Relaxed structures from a DFT study of Sn on Ga's site next to interstitial H in GaN (P63mc)

They can include metastable forms, forms that only their symmetry keeps from distorting, and reference structures, such as a clean host or a free molecule. Many lattices were held, and may come from another functional. Learned potentials proposed many of the starting structures, and made any amorphous part.

A supercell with the defect (35 Ga, 1 H, 36 N and 1 Sn atoms), relaxed in r2SCAN:
73
Lattice="-7.9599 2.7574 5.1846 7.9599 -2.7574 5.1846 4.7759 8.2721 5.1846" pbc="T T T"
N 0.003 1.839 1.952
Ga -1.593 0.921 2.602
Ga 1.596 0.945 2.633
N -1.601 0.922 4.549
N 4.775 0.921 4.538
N -3.123 3.701 4.495
N 0.017 3.686 4.535
N 6.366 -1.841 4.557
N 1.587 0.926 4.572
N 3.187 3.689 4.556
Ga 4.778 -0.913 5.176
Ga -0.02 1.85 5.171
Ga 3.19 1.846 5.174
Ga 6.357 1.849 5.175
Ga -3.206 1.87 5.202
Ga -1.572 4.607 5.169
Ga 1.597 4.595 5.192
Ga 4.772 4.585 5.201
Ga 3.167 7.358 5.199
H -4.775 2.758 5.858
N 4.79 -0.916 7.118
N 3.199 1.84 7.117
N 6.381 1.848 7.119
N -0.017 1.854 7.11
N -1.599 4.595 7.125
N 1.596 4.584 7.142
N 4.768 4.59 7.149
N 7.96 4.602 7.131
N 0 7.319 7.113
N 3.172 7.349 7.148
N -3.152 1.814 7.176
N -4.78 4.639 7.18
N 6.309 7.323 7.293
Ga 1.584 0.956 7.703
Ga 0.028 9.159 7.706
Ga -1.571 0.914 7.791
Ga 4.794 0.925 7.754
Ga 7.965 0.929 7.771
Ga -3.19 3.674 7.77
Ga -0.008 3.682 7.77
Ga 3.183 3.658 7.793
Ga 6.368 3.679 7.774
Ga 9.553 3.679 7.776
Ga -1.595 6.428 7.773
Ga 1.587 6.419 7.781
Ga 4.72 6.403 7.84
Ga 7.981 6.429 7.814
Ga -4.774 6.459 7.793
N 1.522 1.065 9.627
N 0.094 9.054 9.629
N 3.197 3.648 9.742
N -0.014 3.71 9.721
N 6.371 3.688 9.722
N 9.557 3.674 9.726
N -1.604 6.436 9.726
N 1.617 6.396 9.73
N -3.202 9.184 9.728
N 4.758 6.424 9.776
N 7.961 6.43 9.755
Ga 3.208 1.785 10.392
Ga -0.043 1.891 10.366
Ga 1.61 4.567 10.37
Ga 4.771 4.578 10.382
Ga 7.961 4.582 10.359
Ga 0.023 7.281 10.36
Ga 6.359 7.349 10.368
Ga 3.172 7.362 10.383
Sn -1.476 10.176 10.4
N 1.594 4.604 12.321
N 4.782 4.598 12.331
N 3.187 7.352 12.333
N 6.377 7.356 12.332
Ga 4.779 6.433 12.944

A supercell with the defect (35 Ga, 1 H, 36 N and 1 Sn atoms), relaxed in HSE06:
73
Lattice="-7.9599 2.7574 5.1846 7.9599 -2.7574 5.1846 4.7759 8.2721 5.1846" pbc="T T T"
N 0.003 1.839 1.952
Ga -1.593 0.921 2.6
Ga 1.597 0.944 2.63
N -1.599 0.922 4.548
N 4.775 0.921 4.539
N -3.126 3.7 4.497
N 0.016 3.686 4.535
N 6.366 -1.841 4.558
N 1.588 0.926 4.571
N 3.188 3.69 4.557
Ga 4.778 -0.913 5.175
Ga -0.019 1.849 5.171
Ga 3.19 1.846 5.173
Ga 6.358 1.848 5.175
Ga -3.204 1.868 5.201
Ga -1.574 4.606 5.167
Ga 1.597 4.595 5.191
Ga 4.773 4.586 5.2
Ga 3.168 7.358 5.198
H -4.778 2.757 5.878
N 4.79 -0.917 7.119
N 3.198 1.839 7.118
N 6.38 1.847 7.12
N -0.016 1.854 7.111
N -1.599 4.596 7.125
N 1.595 4.585 7.142
N 4.768 4.59 7.149
N 7.96 4.602 7.132
N 0 7.32 7.114
N 3.172 7.348 7.148
N -3.152 1.814 7.176
N -4.78 4.639 7.181
N 6.308 7.321 7.289
Ga 1.584 0.955 7.704
Ga 0.027 9.16 7.707
Ga -1.572 0.914 7.789
Ga 4.793 0.924 7.755
Ga 7.965 0.929 7.77
Ga -3.19 3.674 7.768
Ga -0.008 3.682 7.768
Ga 3.183 3.659 7.791
Ga 6.369 3.679 7.774
Ga 9.554 3.679 7.775
Ga -1.595 6.428 7.772
Ga 1.587 6.419 7.779
Ga 4.721 6.404 7.839
Ga 7.98 6.429 7.812
Ga -4.774 6.459 7.792
N 1.523 1.059 9.63
N 0.089 9.059 9.632
N -0.013 3.708 9.722
N 3.196 3.651 9.741
N 6.371 3.687 9.723
N 9.557 3.675 9.727
N -1.603 6.435 9.727
N 1.615 6.398 9.73
N -3.197 9.187 9.731
N 4.758 6.424 9.776
N 7.961 6.43 9.754
Ga 3.207 1.789 10.39
Ga -0.041 1.89 10.364
Ga 1.61 4.569 10.368
Ga 4.771 4.579 10.381
Ga 7.961 4.582 10.358
Ga 0.022 7.284 10.359
Ga 6.359 7.35 10.367
Ga 3.173 7.361 10.382
Sn -1.475 10.177 10.401
N 1.594 4.604 12.321
N 4.782 4.598 12.332
N 3.188 7.352 12.334
N 6.377 7.355 12.331
Ga 4.78 6.433 12.944

A supercell with the defect (35 Ga, 1 H, 36 N and 1 Sn atoms), relaxed in PBEsol:
73
Lattice="-7.9599 2.7574 5.1846 7.9599 -2.7574 5.1846 4.7759 8.2721 5.1846" pbc="T T T"
N 0.004 1.839 1.951
Ga -1.592 0.92 2.6
Ga 1.597 0.945 2.63
N -1.597 0.921 4.547
N 4.776 0.921 4.537
N -3.127 3.698 4.497
N 0.016 3.686 4.534
N 6.366 -1.841 4.557
N 1.589 0.927 4.57
N 3.187 3.69 4.557
Ga 4.778 -0.913 5.175
Ga -0.018 1.849 5.17
Ga 3.191 1.846 5.173
Ga 6.357 1.848 5.176
Ga -3.2 1.866 5.2
Ga -1.574 4.606 5.169
Ga 1.596 4.595 5.192
Ga 4.772 4.585 5.201
Ga 3.167 7.358 5.199
H -4.772 2.761 5.89
N 4.791 -0.916 7.118
N 3.2 1.84 7.116
N 6.38 1.847 7.119
N -0.016 1.854 7.108
N -1.599 4.595 7.125
N 1.595 4.584 7.142
N 4.768 4.589 7.149
N 7.959 4.602 7.131
N -0.001 7.319 7.112
N 3.171 7.348 7.148
N -3.151 1.814 7.175
N -4.78 4.64 7.179
N 6.306 7.321 7.3
Ga 1.584 0.956 7.702
Ga 0.028 9.16 7.705
Ga -1.571 0.913 7.791
Ga 4.793 0.924 7.755
Ga 7.965 0.929 7.771
Ga -3.19 3.674 7.768
Ga -0.008 3.682 7.769
Ga 3.183 3.659 7.791
Ga 6.368 3.679 7.775
Ga 9.553 3.679 7.776
Ga -1.595 6.428 7.773
Ga 1.586 6.42 7.78
Ga 4.718 6.402 7.842
Ga 7.98 6.43 7.812
Ga -4.774 6.46 7.794
N 1.524 1.071 9.625
N 0.1 9.053 9.628
N -0.014 3.711 9.721
N 3.197 3.651 9.741
N 6.37 3.687 9.722
N 9.556 3.674 9.726
N -1.604 6.436 9.726
N 1.617 6.396 9.729
N -3.205 9.183 9.726
N 4.757 6.424 9.778
N 7.961 6.43 9.753
Ga 3.207 1.791 10.39
Ga -0.043 1.891 10.366
Ga 1.61 4.568 10.369
Ga 4.771 4.579 10.383
Ga 7.96 4.581 10.358
Ga 0.023 7.281 10.36
Ga 6.359 7.35 10.367
Ga 3.172 7.361 10.384
Sn -1.475 10.177 10.401
N 1.594 4.604 12.321
N 4.783 4.597 12.331
N 3.187 7.352 12.333
N 6.378 7.356 12.33
Ga 4.78 6.433 12.943

A supercell with the defect (35 Ga, 1 H, 36 N and 1 Sn atoms), relaxed in RPBE:
73
Lattice="-7.9599 2.7574 5.1846 7.9599 -2.7574 5.1846 4.7759 8.2721 5.1846" pbc="T T T"
N 0.004 1.838 1.952
Ga -1.592 0.92 2.6
Ga 1.599 0.944 2.628
N -1.599 0.921 4.547
N 4.775 0.921 4.535
N -3.125 3.699 4.496
N 0.017 3.686 4.534
N 6.367 -1.842 4.558
N 1.588 0.927 4.57
N 3.187 3.691 4.558
Ga 4.778 -0.913 5.173
Ga -0.019 1.85 5.169
Ga 3.191 1.847 5.171
Ga 6.356 1.849 5.175
Ga -3.201 1.867 5.202
Ga -1.573 4.606 5.169
Ga 1.596 4.596 5.193
Ga 4.772 4.586 5.202
Ga 3.167 7.358 5.2
H -4.774 2.759 5.89
N 4.792 -0.916 7.117
N 3.201 1.839 7.115
N 6.381 1.848 7.119
N -0.016 1.854 7.108
N -1.6 4.595 7.124
N 1.595 4.584 7.143
N 4.767 4.589 7.149
N 7.959 4.604 7.131
N -0.001 7.318 7.111
N 3.17 7.348 7.148
N -3.148 1.812 7.176
N -4.779 4.644 7.18
N 6.303 7.32 7.298
Ga 1.586 0.955 7.7
Ga 0.028 9.16 7.703
Ga -1.568 0.912 7.792
Ga 4.793 0.923 7.754
Ga 7.965 0.929 7.77
Ga -3.191 3.673 7.766
Ga -0.009 3.681 7.769
Ga 3.183 3.657 7.792
Ga 6.368 3.679 7.774
Ga 9.552 3.68 7.775
Ga -1.595 6.427 7.774
Ga 1.585 6.419 7.781
Ga 4.715 6.401 7.843
Ga 7.98 6.432 7.81
Ga -4.775 6.463 7.795
N 1.524 1.069 9.625
N 0.099 9.054 9.628
N 3.198 3.649 9.741
N -0.014 3.711 9.721
N 6.37 3.688 9.721
N 9.557 3.674 9.726
N -1.605 6.437 9.726
N 1.617 6.395 9.73
N -3.203 9.184 9.727
N 4.756 6.424 9.78
N 7.961 6.43 9.754
Ga 3.209 1.789 10.391
Ga -0.043 1.891 10.368
Ga 1.61 4.566 10.369
Ga 4.771 4.578 10.383
Ga 7.961 4.582 10.357
Ga 0.022 7.28 10.361
Ga 6.358 7.35 10.366
Ga 3.171 7.362 10.384
Sn -1.476 10.176 10.4
N 1.593 4.605 12.32
N 4.783 4.598 12.332
N 3.187 7.352 12.334
N 6.378 7.356 12.331
Ga 4.78 6.434 12.943
